Relaxed structures: P4mm PbTiO3(100) on Fd-3m Ge(110)

4 cells of PbTiO3(100) on 3 of Ge(110), with [010] along [1-10]; the film is strained by +2.7% and +2.7% in the plane and −1.6% along its normal. The learned potential PET-MAD placed the film on the substrate, for up to three pairs of terminations. DFT then relaxed up to 6 Å on each side of the interface, with the rest of the substrate held and the rest of the film rigid, and the same atoms of each slab alone.

The interface (66 Ge, 6 H, 60 O, 20 Pb and 20 Ti atoms), relaxed in r2SCAN+rVV10:
172
Lattice="4.0008 0 0 0 16.974 0 0 0 56" pbc="T T F"
H 0.011 1.942 7.599
H 2.002 5.136 7.595
H 0.011 7.6 7.599
H 2.002 10.793 7.595
H 0.011 13.258 7.599
H 2.002 16.451 7.595
Ge 0.004 2.852 8.841
Ge 2.004 4.229 8.84
Ge 0.004 8.509 8.841
Ge 2.004 9.887 8.84
Ge 0.004 14.168 8.841
Ge 2.004 15.545 8.84
Ge 2.004 0.001 10.812
Ge 0.004 1.418 10.812
Ge 2.004 5.659 10.812
Ge 0.004 7.076 10.812
Ge 2.004 11.317 10.812
Ge 0.004 12.734 10.812
Ge 0.002 2.829 12.814
Ge 2.003 4.246 12.814
Ge 0.002 8.487 12.814
Ge 2.003 9.904 12.814
Ge 0.002 14.145 12.814
Ge 2.003 15.562 12.814
Ge 2 0 14.815
Ge 0 1.415 14.815
Ge 2 5.658 14.815
Ge 0 7.072 14.815
Ge 2 11.316 14.815
Ge 0 12.73 14.815
Ge 0 2.829 16.815
Ge 2 4.244 16.815
Ge 0 8.487 16.815
Ge 2 9.902 16.815
Ge 0 14.145 16.815
Ge 2 15.559 16.815
Ge 2 0 18.816
Ge 0 1.415 18.816
Ge 2 5.658 18.816
Ge 0 7.072 18.816
Ge 2 11.316 18.816
Ge 0 12.73 18.816
Ge 0 2.829 20.816
Ge 2 4.244 20.816
Ge 0 8.487 20.816
Ge 2 9.902 20.816
Ge 0 14.145 20.816
Ge 2 15.559 20.816
Ge 2 0 22.817
Ge 0 1.415 22.817
Ge 2 5.658 22.817
Ge 0 7.072 22.817
Ge 2 11.316 22.817
Ge 0 12.73 22.817
Ge 0.011 14.233 24.723
Ge 0.007 2.809 24.832
Ge 2.006 4.225 24.832
Ge 2.001 9.856 24.839
Ge 2.021 15.602 24.816
Ge 0.008 8.406 24.882
Ge 1.941 11.582 26.67
Ge 3.939 12.95 26.745
Ge 0.066 1.364 26.816
Ge 0.03 6.905 26.868
Ge 2.035 16.952 26.864
Ge 2.052 5.469 26.957
Ge 1.914 9.728 28.115
Ge 3.908 8.518 28.731
Ge 0.252 2.672 28.868
Ge 3.829 14.06 28.928
Ge 1.813 15.513 28.869
Ge 2.319 4.147 29.047
O 3.869 1.544 30.284
O 1.735 16.539 30.484
Ti 3.574 16.897 31.103
O 3.538 10.971 31.243
Ti 3.351 9.14 31.318
Ti 3.396 13.001 31.299
Ti 3.341 5.156 31.36
O 3.36 6.903 31.445
O 1.543 8.982 31.363
O 1.605 12.956 31.366
O 1.173 4.814 31.467
O 3.636 14.948 31.473
O 3.535 0.29 32.865
Pb 1.275 2.91 33.043
O 3.257 4.3 33.116
Pb 1.382 7.195 33.093
Pb 1.395 11.2 33.093
Pb 1.421 15.11 33.099
O 3.536 8.863 33.204
O 3.611 12.871 33.216
O 1.503 0.166 34.965
Ti 3.378 0.482 34.966
O 3.428 2.236 34.991
O 1.366 4.38 34.992
Ti 3.41 4.761 35.024
O 3.424 6.504 34.996
O 3.516 15.064 34.96
O 1.477 8.774 35.115
Ti 3.429 9.129 35.09
O 3.48 10.881 35.131
O 1.517 13.016 35.077
Ti 3.426 13.277 35.072
O 3.456 0.143 36.945
Pb 1.453 2.878 36.945
O 3.456 4.387 36.945
Pb 1.453 7.121 36.945
O 3.456 8.63 36.945
Pb 1.453 11.365 36.945
O 3.456 12.874 36.945
Pb 1.453 15.608 36.945
O 1.456 0.189 38.861
Ti 3.456 0.553 38.861
O 3.456 2.292 38.863
O 1.456 4.433 38.861
Ti 3.456 4.797 38.861
O 3.456 6.535 38.863
O 1.456 8.676 38.861
Ti 3.456 9.04 38.861
O 3.456 10.778 38.863
O 1.456 12.92 38.861
Ti 3.456 13.284 38.861
O 3.456 15.022 38.863
O 3.456 0.143 40.779
Pb 1.453 2.878 40.779
O 3.456 4.387 40.779
Pb 1.453 7.121 40.779
O 3.456 8.63 40.779
Pb 1.453 11.365 40.779
O 3.456 12.874 40.779
Pb 1.453 15.608 40.779
O 1.456 0.189 42.695
Ti 3.456 0.553 42.695
O 3.456 2.292 42.696
O 1.456 4.433 42.695
Ti 3.456 4.797 42.695
O 3.456 6.535 42.696
O 1.456 8.676 42.695
Ti 3.456 9.04 42.695
O 3.456 10.778 42.696
O 1.456 12.92 42.695
Ti 3.456 13.284 42.695
O 3.456 15.022 42.696
O 3.453 0.138 44.592
Pb 1.46 2.874 44.569
O 3.453 4.382 44.592
Pb 1.46 7.118 44.569
O 3.453 8.625 44.592
Pb 1.46 11.361 44.569
O 3.453 12.869 44.592
Pb 1.46 15.605 44.569
O 1.454 0.173 46.524
O 1.454 4.416 46.524
O 1.454 8.66 46.524
O 1.454 12.903 46.524
Ti 3.462 0.557 46.559
O 3.45 2.321 46.55
Ti 3.462 4.801 46.559
O 3.45 6.565 46.55
Ti 3.462 9.044 46.559
O 3.45 10.808 46.55
Ti 3.462 13.288 46.559
O 3.45 15.052 46.55
O 3.454 0.122 48.374
Pb 1.467 3.035 48.352
O 3.454 4.366 48.374
Pb 1.467 7.278 48.352
O 3.454 8.609 48.374
Pb 1.467 11.522 48.352
O 3.454 12.853 48.374
Pb 1.467 15.765 48.352

The strained slab of P4mm PbTiO3(100) alone (60 O, 20 Pb and 20 Ti atoms), relaxed in r2SCAN+rVV10:
100
Lattice="4.0008 0 0 0 16.974 0 0 0 30.72" pbc="T T F"
O 1.517 0.259 6.707
O 1.526 8.742 6.711
O 3.495 2.405 6.819
O 3.494 10.886 6.818
Ti 3.438 0.668 6.927
O 1.521 4.425 6.939
O 3.496 6.366 6.91
Ti 3.427 9.149 6.929
O 1.518 12.905 6.94
O 3.493 14.844 6.904
Ti 3.352 4.568 7.039
Ti 3.349 13.046 7.038
Pb 1.428 6.926 8.273
Pb 1.429 15.411 8.259
O 3.509 0.286 8.68
O 3.513 8.77 8.684
O 3.484 4.345 8.849
O 3.481 12.828 8.849
Pb 1.403 2.726 8.919
Pb 1.4 11.212 8.919
O 1.507 0.214 10.699
Ti 3.378 0.465 10.693
O 3.469 2.241 10.683
O 1.472 4.444 10.715
Ti 3.451 4.847 10.737
O 3.474 6.583 10.693
O 1.507 8.699 10.699
Ti 3.378 8.953 10.694
O 3.468 10.728 10.685
O 1.47 12.931 10.715
Ti 3.454 13.335 10.736
O 3.474 15.07 10.691
O 3.474 0.134 12.606
Pb 1.471 2.869 12.605
O 3.474 4.378 12.606
Pb 1.471 7.112 12.605
O 3.474 8.621 12.606
Pb 1.471 11.356 12.605
O 3.474 12.865 12.606
Pb 1.471 15.599 12.605
O 1.473 0.18 14.522
Ti 3.473 0.544 14.522
O 3.473 2.283 14.523
O 1.473 4.424 14.522
Ti 3.473 4.788 14.522
O 3.473 6.526 14.523
O 1.473 8.667 14.522
Ti 3.473 9.031 14.522
O 3.473 10.77 14.523
O 1.473 12.911 14.522
Ti 3.473 13.275 14.522
O 3.473 15.013 14.523
O 3.474 0.134 16.439
Pb 1.471 2.869 16.439
O 3.474 4.378 16.439
Pb 1.471 7.112 16.439
O 3.474 8.621 16.439
Pb 1.471 11.356 16.439
O 3.474 12.865 16.439
Pb 1.471 15.599 16.439
O 1.473 0.18 18.355
Ti 3.473 0.544 18.355
O 3.473 2.283 18.357
O 1.473 4.424 18.355
Ti 3.473 4.788 18.355
O 3.473 6.526 18.357
O 1.473 8.667 18.355
Ti 3.473 9.031 18.355
O 3.473 10.77 18.357
O 1.473 12.911 18.355
Ti 3.473 13.275 18.355
O 3.473 15.013 18.357
Pb 1.478 2.865 20.23
Pb 1.478 7.109 20.23
Pb 1.478 11.352 20.23
Pb 1.478 15.596 20.23
O 3.471 0.129 20.252
O 3.471 4.373 20.252
O 3.471 8.616 20.252
O 3.471 12.86 20.252
O 1.471 0.164 22.184
Ti 3.479 0.548 22.219
O 3.467 2.312 22.21
O 1.471 4.407 22.184
Ti 3.479 4.792 22.219
O 3.467 6.556 22.21
O 1.471 8.651 22.184
Ti 3.479 9.035 22.219
O 3.467 10.799 22.21
O 1.471 12.894 22.184
Ti 3.479 13.279 22.219
O 3.467 15.043 22.21
O 3.471 0.113 24.034
Pb 1.484 3.026 24.012
O 3.471 4.357 24.034
Pb 1.484 7.269 24.012
O 3.471 8.6 24.034
Pb 1.484 11.513 24.012
O 3.471 12.844 24.034
Pb 1.484 15.756 24.012

The interface (66 Ge, 6 H, 60 O, 20 Pb and 20 Ti atoms), relaxed in r2SCAN+rVV10:
172
Lattice="4.0008 0 0 0 16.974 0 0 0 56" pbc="T T F"
H 0.011 1.942 7.378
H 2.002 5.136 7.374
H 0.011 7.6 7.378
H 2.002 10.793 7.374
H 0.011 13.258 7.378
H 2.002 16.451 7.374
Ge 0.004 2.852 8.62
Ge 2.004 4.229 8.62
Ge 0.004 8.509 8.62
Ge 2.004 9.887 8.62
Ge 0.004 14.168 8.62
Ge 2.004 15.545 8.62
Ge 2.004 0.001 10.591
Ge 0.004 1.418 10.591
Ge 2.004 5.659 10.591
Ge 0.004 7.076 10.591
Ge 2.004 11.317 10.591
Ge 0.004 12.734 10.591
Ge 0.002 2.829 12.594
Ge 2.003 4.246 12.593
Ge 0.002 8.487 12.594
Ge 2.003 9.904 12.593
Ge 0.002 14.145 12.594
Ge 2.003 15.562 12.593
Ge 2 0 14.594
Ge 0 1.415 14.594
Ge 2 5.658 14.594
Ge 0 7.072 14.594
Ge 2 11.316 14.594
Ge 0 12.73 14.594
Ge 0 2.829 16.594
Ge 2 4.244 16.594
Ge 0 8.487 16.594
Ge 2 9.902 16.594
Ge 0 14.145 16.594
Ge 2 15.559 16.594
Ge 2 0 18.595
Ge 0 1.415 18.595
Ge 2 5.658 18.595
Ge 0 7.072 18.595
Ge 2 11.316 18.595
Ge 0 12.73 18.595
Ge 0 2.829 20.595
Ge 2 4.244 20.595
Ge 0 8.487 20.595
Ge 2 9.902 20.595
Ge 0 14.145 20.595
Ge 2 15.559 20.595
Ge 2 0 22.596
Ge 0 1.415 22.596
Ge 2 5.658 22.596
Ge 0 7.072 22.596
Ge 2 11.316 22.596
Ge 0 12.73 22.596
Ge 2.005 15.516 24.544
Ge 0.106 2.779 24.636
Ge 2.088 4.212 24.582
Ge 3.938 8.534 24.596
Ge 3.978 14.107 24.606
Ge 1.916 9.986 24.676
Ge 0.046 7.059 26.536
Ge 0.283 1.21 26.608
Ge 2.053 5.618 26.57
Ge 2.335 16.739 26.623
Ge 1.744 11.501 26.743
Ge 3.718 12.996 26.81
Ge 0.072 3.118 28.058
Ge 1.72 9.492 28.134
Ge 3.135 15.036 28.354
Ge 2.051 4.358 28.746
Ge 3.75 8.18 28.763
Ge 1.177 16.068 29.581
Pb 3.398 6.012 31.164
O 1.149 15.27 31.276
Pb 3.335 1.584 31.431
O 1.258 2.926 31.481
O 1.462 7.293 31.452
Pb 3.034 9.85 31.543
O 1.288 11.329 31.46
Pb 3.074 13.781 31.522
O 1.17 0.595 33.091
O 3.196 15.459 33.188
Ti 1.18 15.835 33.24
O 3.272 2.947 33.326
Ti 1.309 3.418 33.255
O 1.331 5.173 33.285
O 3.377 7.26 33.322
Ti 1.285 7.541 33.285
O 1.367 9.35 33.339
O 3.267 11.402 33.339
Ti 1.173 11.672 33.294
O 1.248 13.473 33.275
Pb 3.291 1.381 35.191
O 1.27 2.84 35.193
Pb 3.296 5.617 35.185
O 1.34 7.12 35.233
O 1.287 11.337 35.245
O 1.238 15.582 35.17
Pb 3.224 9.783 35.279
Pb 3.219 14.019 35.251
O 1.278 0.753 37.117
O 3.279 2.895 37.115
Ti 1.278 3.259 37.115
O 1.278 4.997 37.117
O 3.279 7.138 37.115
Ti 1.278 7.502 37.115
O 1.278 9.241 37.117
O 3.279 11.382 37.115
Ti 1.278 11.746 37.115
O 1.278 13.484 37.117
O 3.279 15.625 37.115
Ti 1.278 15.989 37.115
Pb 3.276 1.34 39.032
O 1.279 2.849 39.033
Pb 3.276 5.583 39.032
O 1.279 7.092 39.033
Pb 3.276 9.827 39.032
O 1.279 11.336 39.033
Pb 3.276 14.07 39.032
O 1.279 15.579 39.033
O 3.279 2.895 40.949
Ti 1.278 3.259 40.949
O 3.279 7.138 40.949
Ti 1.278 7.502 40.949
O 3.279 11.382 40.949
Ti 1.278 11.746 40.949
O 3.279 15.625 40.949
Ti 1.278 15.989 40.949
O 1.278 0.753 40.95
O 1.278 4.997 40.95
O 1.278 9.241 40.95
O 1.278 13.484 40.95
Pb 3.276 1.34 42.866
O 1.279 2.849 42.866
Pb 3.276 5.583 42.866
O 1.279 7.092 42.866
Pb 3.276 9.827 42.866
O 1.279 11.336 42.866
Pb 3.276 14.07 42.866
O 1.279 15.579 42.866
Ti 1.261 3.259 44.747
Ti 1.261 7.503 44.747
Ti 1.261 11.746 44.747
Ti 1.261 15.99 44.747
O 1.275 0.759 44.772
O 3.283 2.909 44.764
O 1.275 5.002 44.772
O 3.283 7.152 44.764
O 1.275 9.246 44.772
O 3.283 11.396 44.764
O 1.275 13.489 44.772
O 3.283 15.639 44.764
O 1.282 2.894 46.694
O 1.282 7.138 46.694
O 1.282 11.381 46.694
O 1.282 15.625 46.694
Pb 3.269 1.249 46.854
Pb 3.269 5.492 46.854
Pb 3.269 9.736 46.854
Pb 3.269 13.979 46.854
Ti 1.269 3.243 48.476
Ti 1.269 7.486 48.476
Ti 1.269 11.729 48.476
Ti 1.269 15.973 48.476
O 1.279 0.745 48.552
O 3.286 2.943 48.638
O 1.279 4.988 48.552
O 3.286 7.186 48.638
O 1.279 9.232 48.552
O 3.286 11.43 48.638
O 1.279 13.475 48.552
O 3.286 15.673 48.638

The strained slab of P4mm PbTiO3(100) alone (60 O, 20 Pb and 20 Ti atoms), relaxed in r2SCAN+rVV10:
100
Lattice="4.0008 0 0 0 16.974 0 0 0 30.24" pbc="T T F"
O 1.315 2.794 6.52
O 1.322 7.038 6.52
O 1.327 11.281 6.52
O 1.323 15.524 6.52
Pb 3.301 1.452 6.551
Pb 3.336 5.696 6.551
Pb 3.329 9.939 6.551
Pb 3.308 14.182 6.551
O 1.326 0.747 8.335
Ti 1.314 3.22 8.334
O 1.311 4.99 8.335
Ti 1.325 7.463 8.334
O 1.323 9.234 8.335
Ti 1.325 11.706 8.334
O 1.331 13.477 8.335
Ti 1.318 15.95 8.334
O 3.317 2.841 8.377
O 3.322 7.085 8.377
O 3.326 11.328 8.377
O 3.323 15.571 8.377
Pb 3.317 1.294 10.326
O 1.32 2.805 10.298
Pb 3.324 5.538 10.326
O 1.321 7.048 10.298
Pb 3.324 9.781 10.326
O 1.324 11.292 10.298
Pb 3.32 14.025 10.326
O 1.323 15.535 10.298
O 1.322 0.71 12.199
O 3.322 2.851 12.198
Ti 1.321 3.215 12.198
O 1.322 4.954 12.199
O 3.322 7.095 12.198
Ti 1.321 7.459 12.198
O 1.322 9.197 12.199
O 3.322 11.338 12.198
Ti 1.321 11.702 12.198
O 1.322 13.441 12.199
O 3.322 15.582 12.198
Ti 1.321 15.946 12.198
Pb 3.32 1.297 14.115
O 1.322 2.806 14.116
Pb 3.32 5.54 14.115
O 1.322 7.049 14.116
Pb 3.32 9.784 14.115
O 1.322 11.293 14.116
Pb 3.32 14.027 14.115
O 1.322 15.536 14.116
O 1.322 0.71 16.033
O 3.322 2.851 16.032
Ti 1.321 3.215 16.032
O 1.322 4.954 16.033
O 3.322 7.095 16.032
Ti 1.321 7.459 16.032
O 1.322 9.197 16.033
O 3.322 11.338 16.032
Ti 1.321 11.702 16.032
O 1.322 13.441 16.033
O 3.322 15.582 16.032
Ti 1.321 15.946 16.032
Pb 3.32 1.297 17.949
O 1.322 2.806 17.949
Pb 3.32 5.54 17.949
O 1.322 7.049 17.949
Pb 3.32 9.784 17.949
O 1.322 11.293 17.949
Pb 3.32 14.027 17.949
O 1.322 15.536 17.949
O 3.326 2.865 19.847
Ti 1.304 3.216 19.829
O 3.326 7.109 19.847
Ti 1.304 7.46 19.829
O 3.326 11.352 19.847
Ti 1.304 11.703 19.829
O 3.326 15.596 19.847
Ti 1.304 15.947 19.829
O 1.318 0.716 19.855
O 1.318 4.959 19.855
O 1.318 9.203 19.855
O 1.318 13.446 19.855
O 1.326 2.851 21.776
O 1.326 7.094 21.776
O 1.326 11.338 21.776
O 1.326 15.581 21.776
Pb 3.312 1.206 21.936
Pb 3.312 5.449 21.936
Pb 3.312 9.693 21.936
Pb 3.312 13.936 21.936
O 1.323 0.702 23.635
Ti 1.312 3.199 23.559
O 1.323 4.945 23.635
Ti 1.312 7.443 23.559
O 1.323 9.189 23.635
Ti 1.312 11.686 23.559
O 1.323 13.432 23.635
Ti 1.312 15.93 23.559
O 3.329 2.9 23.721
O 3.329 7.143 23.721
O 3.329 11.386 23.721
O 3.329 15.63 23.721
